Relaxed surfaces of PrAuSb2 (P4/nmm)

Miller indices refer to the conventional cell with roughly a = 4.5 Å, c = 10.4 Å. A slab's termination, or an adsorbate's site, needn't be the most stable one. Unless it was free, the lattice is the bulk crystal's, which may come from another functional.

A (112) slab (8 Au, 8 Pr and 16 Sb atoms), relaxed in r2SCAN+rVV10:
32
Lattice="6.2269 0 0 0 12.2002 0 0 0 24.433" pbc="T T F"
Sb 0 11.128 7.543
Sb 0 6.762 8.134
Sb 1.511 2.896 8.203
Sb 4.716 2.896 8.203
Pr 3.113 5.918 8.349
Au 1.608 9.026 8.324
Au 4.619 9.026 8.324
Pr 3.113 12.055 8.308
Sb 3.113 9.744 10.537
Au 1.43 7.365 10.744
Au 4.797 7.365 10.744
Sb 1.576 1.402 10.807
Sb 4.651 1.402 10.807
Pr 0 4.397 10.789
Pr 0 10.583 10.902
Sb 3.113 5.16 11.349
Sb 0 8.116 13.084
Pr 3.113 2.694 13.531
Pr 3.113 8.879 13.644
Sb 1.538 11.874 13.626
Sb 4.689 11.874 13.626
Au 1.684 5.911 13.689
Au 4.543 5.911 13.689
Sb 0 3.533 13.896
Pr 0 1.222 16.125
Au 1.506 4.25 16.109
Au 4.721 4.25 16.109
Pr 0 7.359 16.084
Sb 1.603 10.381 16.23
Sb 4.624 10.381 16.23
Sb 3.113 6.515 16.299
Sb 3.113 2.149 16.89

A (101) slab (6 Au, 6 Pr and 12 Sb atoms), relaxed in r2SCAN+rVV10:
24
Lattice="4.4031 0 0 0 11.3779 0 0 0 27.1026" pbc="T T F"
Sb 1.101 8.286 7.681
Sb 1.101 3.485 8.471
Au 3.302 9.31 8.795
Pr 3.302 6.082 9.468
Pr 1.101 0.28 9.618
Sb 3.302 2.816 10.309
Au 1.101 8.339 10.554
Sb 3.302 10.246 11.379
Sb 1.101 5.887 11.821
Au 3.302 7.634 12.513
Sb 1.101 1.801 12.592
Pr 3.302 4.212 13.443
Pr 1.101 10.024 13.659
Sb 3.302 1.057 14.511
Au 1.101 6.602 14.59
Sb 3.302 8.349 15.282
Sb 1.101 3.99 15.723
Au 3.302 5.897 16.549
Sb 1.101 0.042 16.794
Pr 3.302 2.579 17.485
Pr 1.101 8.154 17.635
Au 1.101 4.926 18.307
Sb 3.302 10.751 18.632
Sb 3.302 5.95 19.422

A (111) slab (8 Au, 8 Pr and 16 Sb atoms), relaxed in r2SCAN+rVV10:
32
Lattice="6.2269 0 0 3.1135 10.9437 0 0 0 27.4992" pbc="T T F"
Au 7.677 9.783 8.293
Sb 6.044 7.747 8.503
Pr 2.997 6.997 8.805
Sb 1.48 4.061 9.293
Sb 4.754 4.095 9.296
Sb 6.322 0.385 9.514
Pr 3.173 1.189 10.029
Au 4.724 9.146 10.575
Au 7.957 9.139 11.056
Pr 6.223 6.162 11.512
Sb 3.111 6.872 11.851
Sb 1.597 3.283 12.157
Sb 4.602 3.289 12.165
Sb 6.199 10.468 12.728
Pr 6.235 0.407 12.902
Au 4.693 8.316 13.62
Au 7.76 8.257 13.879
Pr 3.106 5.221 14.597
Sb 6.255 6.104 14.771
Sb 1.516 2.346 15.342
Sb 4.738 2.34 15.334
Sb 3.116 9.701 15.648
Pr 6.231 10.411 15.987
Au 4.497 7.434 16.443
Au 7.73 7.426 16.924
Pr 6.168 4.44 17.47
Sb 3.019 5.244 17.985
Sb 4.587 1.534 18.204
Sb 1.633 1.568 18.207
Pr 3.23 9.575 18.694
Sb 6.41 8.826 18.996
Au 4.777 6.789 19.206

A (102) slab (8 Au, 8 Pr and 16 Sb atoms), relaxed in r2SCAN+rVV10:
32
Lattice="4.4031 0 0 0 13.6974 0 0 0 27.3638" pbc="T T F"
Sb 1.101 4.546 7.838
Sb 1.101 8.762 8.035
Au 1.101 11.447 8.138
Pr 1.101 1.329 8.185
Sb 3.302 12.901 8.652
Au 3.302 9.928 9.396
Sb 3.302 3.433 9.497
Pr 3.302 6.702 9.48
Au 1.101 8.748 10.959
Pr 1.101 12.193 11.191
Sb 1.101 1.873 11.313
Sb 1.101 5.958 11.69
Sb 3.302 10.121 12.246
Sb 3.302 0.505 12.828
Au 3.302 7.347 12.808
Pr 3.302 3.898 12.893
Pr 1.101 9.343 14.471
Sb 1.101 12.735 14.535
Au 1.101 5.894 14.556
Sb 1.101 3.12 15.118
Sb 3.302 7.283 15.674
Sb 3.302 11.368 16.05
Pr 3.302 1.048 16.173
Au 3.302 4.493 16.405
Pr 1.101 6.539 17.884
Sb 1.101 9.808 17.866
Au 1.101 3.313 17.968
Sb 1.101 0.34 18.712
Au 3.302 1.794 19.226
Pr 3.302 11.912 19.179
Sb 3.302 4.479 19.328
Sb 3.302 8.695 19.526
